Relaxed crystal structures

Cs4Sn2Te7 (C2/c), relaxed in r2SCAN+rVV10:
{"group": "C2/c", "cell": {"a": 16.513, "b": 7.844, "c": 19.024, "beta": 105.82}, "sites": [["Cs", "8f", 0.0915, 0.2259, 0.4365], ["Cs", "8f", 0.2429, 0.2118, 0.8532], ["Sn", "8f", 0.0471, 0.2694, 0.6526], ["Te", "4e", 0, 0.9588, 0.25], ["Te", "8f", 0.0777, 0.4291, 0.2371], ["Te", "8f", 0.0853, 0.28, 0.9674], ["Te", "8f", 0.2047, 0.2021, 0.6431]]}

K2SnTe5 (I4/mcm), relaxed in r2SCAN+rVV10:
{"group": "I4/mcm", "cell": {"a": 8.46, "c": 15.392}, "sites": [["K", "4a", 0, 0, 0.25], ["K", "4c", 0, 0, 0], ["Sn", "4b", 0, 0.5, 0.25], ["Te", "4d", 0, 0.5, 0], ["Te", "16l", 0.1824, 0.6824, 0.1367]]}

Sn3Mo4Te8Cl6 (P312), relaxed in r2SCAN+rVV10:
{"group": "P312", "cell": {"a": 7.115, "c": 13.861}, "sites": [["Mo", "1a", 0, 0, 0], ["Mo", "3j", 0.5004, 0.4996, 0], ["Te", "2i", "2/3", "1/3", 0.1296], ["Te", "6l", 0.1676, 0.3335, 0.1288], ["Sn", "1b", 0, 0, 0.5], ["Sn", "1d", "1/3", "2/3", 0.5], ["Sn", "1f", "2/3", "1/3", 0.5], ["Cl", "6l", 0.3344, 0.001, 0.3867]]}

Ca3SnTe4 (I4/mmm), relaxed in r2SCAN+rVV10:
{"group": "I4/mmm", "cell": {"a": 6.345, "c": 12.741}, "sites": [["Sn", "2a", 0, 0, 0], ["Ca", "2b", 0, 0, 0.5], ["Ca", "4d", 0, 0.5, 0.25], ["Te", "4c", 0, 0.5, 0], ["Te", "4e", 0, 0, 0.2503]]}

Ca4SnTe5 (I4/m), relaxed in r2SCAN:
{"group": "I4/m", "cell": {"a": 10.112, "c": 6.393}, "sites": [["Sn", "2a", 0, 0, 0], ["Te", "2b", 0, 0, 0.5], ["Ca", "8h", 0.2005, 0.3984, 0], ["Te", "8h", 0.3006, 0.0999, 0]]}

Sr3SnTe4 (I4/mmm), relaxed in r2SCAN:
{"group": "I4/mmm", "cell": {"a": 6.63, "c": 13.304}, "sites": [["Sn", "2a", 0, 0, 0], ["Sr", "2b", 0, 0, 0.5], ["Sr", "4d", 0, 0.5, 0.25], ["Te", "4c", 0, 0.5, 0], ["Te", "4e", 0, 0, 0.2451]]}

Sr3SnTe4 (Fmm2), relaxed in r2SCAN+rVV10:
{"group": "Fmm2", "cell": {"a": 13.233, "b": 9.363, "c": 9.379}, "sites": [["Sn", "4a", 0, 0, 0.015], ["Sr", "4a", 0, 0, 0.4915], ["Sr", "8b", 0.25, 0.25, 0.241], ["Te", "8c", 0, 0.2389, 0.2317], ["Te", "8d", 0.2463, 0, -0.0082]]}

Sr4SnTe5 (Imm2), relaxed in r2SCAN:
{"group": "Imm2", "cell": {"a": 33.347, "b": 4.687, "c": 4.738}, "sites": [["Sn", "2a", 0, 0, 0.042], ["Te", "2b", 0, 0.5, 0.4607], ["Te", "4c", 0.0981, 0, 0.0076], ["Sr", "4c", 0.1995, 0, 0.0111], ["Te", "4c", 0.3002, 0, 0.011], ["Sr", "4c", 0.4008, 0, 0.0062]]}

Ba2Sr2SnTe5 (Imm2), relaxed in r2SCAN+rVV10:
{"group": "Imm2", "cell": {"a": 33.8, "b": 4.77, "c": 4.84}, "sites": [["Sn", "2a", 0, 0, 0.048], ["Te", "2b", 0, 0.5, 0.4533], ["Te", "4c", 0.0955, 0, 0.01], ["Ba", "4c", 0.1981, 0, 0.0123], ["Te", "4c", 0.3028, 0, 0.0123], ["Sr", "4c", 0.4029, 0, 0.0082]]}

Ba4SnTe5 (Imm2), relaxed in r2SCAN:
{"group": "Imm2", "cell": {"a": 34.728, "b": 4.888, "c": 5.007}, "sites": [["Sn", "2a", 0, 0, 0.065], ["Te", "2b", 0, 0.5, 0.4345], ["Te", "4c", 0.096, 0, 0.0374], ["Ba", "4c", 0.1987, 0, 0.0384], ["Te", "4c", 0.3004, 0, 0.0381], ["Ba", "4c", 0.4023, 0, 0.0357]]}

Sr3SnTe4 (Cm), relaxed in r2SCAN+rVV10:
{"group": "Cm", "cell": {"a": 6.616, "b": 19.845, "c": 13.23, "beta": 89.77}, "sites": [["Sr", "2a", 0, 0, 0], ["Sn", "2a", 0.0161, 0, 0.4984], ["Sn", "2a", 0.5169, 0, 0.2636], ["Sn", "2a", 0.5264, 0, 0.7599], ["Te", "2a", 0.5019, 0, 0.9903], ["Te", "2a", 0.481, 0, 0.4921], ["Te", "2a", 0.9754, 0, 0.2564], ["Te", "2a", 0.9822, 0, 0.7456], ["Te", "4b", 0.001, 0.1665, 0.0015], ["Te", "4b", 0.0009, 0.1639, 0.5013], ["Te", "4b", 0.5001, 0.164, 0.2515], ["Te", "4b", 0.5022, 0.1641, 0.7511], ["Sr", "4b", 0.5009, 0.1662, 0.001], ["Sr", "4b", 0.5004, 0.1662, 0.5011], ["Sr", "4b", -0.0005, 0.1665, 0.252], ["Sr", "4b", 0.0015, 0.1664, 0.7507]]}

Sr13Sn5Te18 (Cm), relaxed in r2SCAN+rVV10:
{"group": "Cm", "cell": {"a": 6.609, "b": 19.827, "c": 19.809, "beta": 89.74}, "sites": [["Sr", "2a", 0, 0, 0], ["Sn", "2a", 0.0182, 0, 0.3341], ["Sn", "2a", 0.0211, 0, 0.6634], ["Sn", "2a", 0.5172, 0, 0.1762], ["Sn", "2a", 0.5221, 0, 0.5078], ["Sn", "2a", 0.527, 0, 0.8393], ["Te", "2a", 0.5018, 0, 0.9939], ["Te", "2a", 0.4796, 0, 0.3292], ["Te", "2a", 0.4835, 0, 0.6613], ["Te", "2a", 0.9749, 0, 0.1723], ["Te", "2a", 0.9821, 0, 0.501], ["Te", "2a", 0.9824, 0, 0.8295], ["Te", "4b", 0.0015, 0.1664, 0.0011], ["Te", "4b", 0.0011, 0.1639, 0.3345], ["Te", "4b", 0.0028, 0.1638, 0.6672], ["Te", "4b", 0.5002, 0.164, 0.1679], ["Te", "4b", 0.5023, 0.1641, 0.5009], ["Te", "4b", 0.5031, 0.1642, 0.834], ["Sr", "4b", 0.5014, 0.1662, 0.0006], ["Sr", "4b", 0.5005, 0.1663, 0.3343], ["Sr", "4b", 0.5022, 0.1662, 0.6672], ["Sr", "4b", -0.0003, 0.1665, 0.1683], ["Sr", "4b", 0.0016, 0.1662, 0.501], ["Sr", "4b", 0.0024, 0.1663, 0.8336]]}

Sr2SnTe3 (Imm2), relaxed in r2SCAN:
{"group": "Imm2", "cell": {"a": 19.93, "b": 4.652, "c": 4.727}, "sites": [["Sn", "2a", 0, 0, 0.032], ["Te", "2b", 0, 0.5, 0.4554], ["Te", "4c", 0.1641, 0, -0.0017], ["Sr", "4c", 0.3339, 0, -0.0029]]}

Sr19Sn5Te24 (Pm), relaxed in r2SCAN+rVV10:
{"group": "Pm", "cell": {"a": 6.626, "b": 13.252, "c": 19.862, "beta": 89.8}, "sites": [["Sr", "1a", 0, 0, 0], ["Sn", "1a", 0.0193, 0, 0.3331], ["Sn", "1a", 0.0215, 0, 0.6626], ["Sn", "1a", 0.5174, 0, 0.1764], ["Sn", "1a", 0.5222, 0, 0.5085], ["Sn", "1a", 0.528, 0, 0.8402], ["Te", "1a", 0.502, 0, 0.9942], ["Te", "1a", 0.4783, 0, 0.3287], ["Te", "1a", 0.4821, 0, 0.6611], ["Te", "1a", 0.9742, 0, 0.1728], ["Te", "1a", 0.9806, 0, 0.5018], ["Te", "1a", 0.9809, 0, 0.8301], ["Te", "2c", 0.0019, 0.2493, 0.0013], ["Te", "2c", 0.0015, 0.2455, 0.3346], ["Te", "2c", 0.0029, 0.2455, 0.6673], ["Te", "2c", 0.5008, 0.2458, 0.1681], ["Te", "2c", 0.5024, 0.2459, 0.5013], ["Te", "2c", 0.5029, 0.2461, 0.8346], ["Sr", "2c", 0.5018, 0.249, 0.001], ["Sr", "2c", 0.5009, 0.2484, 0.3347], ["Sr", "2c", 0.5022, 0.2483, 0.6677], ["Sr", "2c", 1.0002, 0.2489, 0.1684], ["Sr", "2c", 0.0016, 0.2482, 0.5011], ["Sr", "2c", 0.0021, 0.2482, 0.8337], ["Sr", "1b", 0.0029, 0.5, 0.0012], ["Sr", "1b", 0.0036, 0.5, 0.3348], ["Sr", "1b", 0.0046, 0.5, 0.6677], ["Sr", "1b", 0.503, 0.5, 0.1684], ["Sr", "1b", 0.5043, 0.5, 0.5018], ["Sr", "1b", 0.5047, 0.5, 0.8349], ["Te", "1b", 0.5028, 0.5, 0.0018], ["Te", "1b", 0.5035, 0.5, 0.3351], ["Te", "1b", 0.5045, 0.5, 0.6683], ["Te", "1b", 0.0029, 0.5, 0.1682], ["Te", "1b", 0.0042, 0.5, 0.5011], ["Te", "1b", 0.0046, 0.5, 0.8343]]}
